Relaxed point defects in ZrPd3Si3 (Cmcm)

Each is one defect in a periodic cell, named by the atoms that it adds and removes. Nearby atoms may have rearranged, and its site needn't be the most stable one. Unless it was free, the lattice is the bulk crystal's, which may come from another functional.

One interstitial H atom (HPd12Si12Zr4), relaxed in r2SCAN with the lattice free:
29
Lattice="-7.5557 0.0003 0 5.6664 7.7998 0 18.8891 -0.0007 -7.2238" pbc="T T T"
Si 18.886 6.665 -7.165
Si 22.667 6.632 -7.01
Pd 17.02 5.034 -6.834
Pd 20.756 5.035 -6.834
Zr 7.549 0.082 -5.415
Zr 11.342 0.084 -5.415
Pd 9.442 2.462 -5.415
Pd 13.223 2.459 -5.415
Si 11.334 4.093 -5.415
Si 15.11 4.096 -5.415
H 18.886 7.019 -5.415
Pd 9.464 5.034 -3.996
Pd 13.2 5.036 -3.997
Si 7.555 6.633 -3.821
Si 11.331 6.665 -3.666
Si 9.445 1.148 -3.427
Si 5.665 1.21 -3.381
Pd 3.767 2.781 -3.225
Pd 7.565 2.773 -3.233
Pd 7.555 5.303 -1.854
Si 1.887 3.701 -1.797
Si 5.665 3.701 -1.81
Pd 3.777 5.303 -1.754
Zr 5.665 7.704 -1.803
Zr 9.442 7.703 -1.805
Pd -3.769 2.773 -0.374
Pd -0.011 2.781 -0.382
Si -1.888 1.149 -0.18
Si -5.669 1.211 -0.226
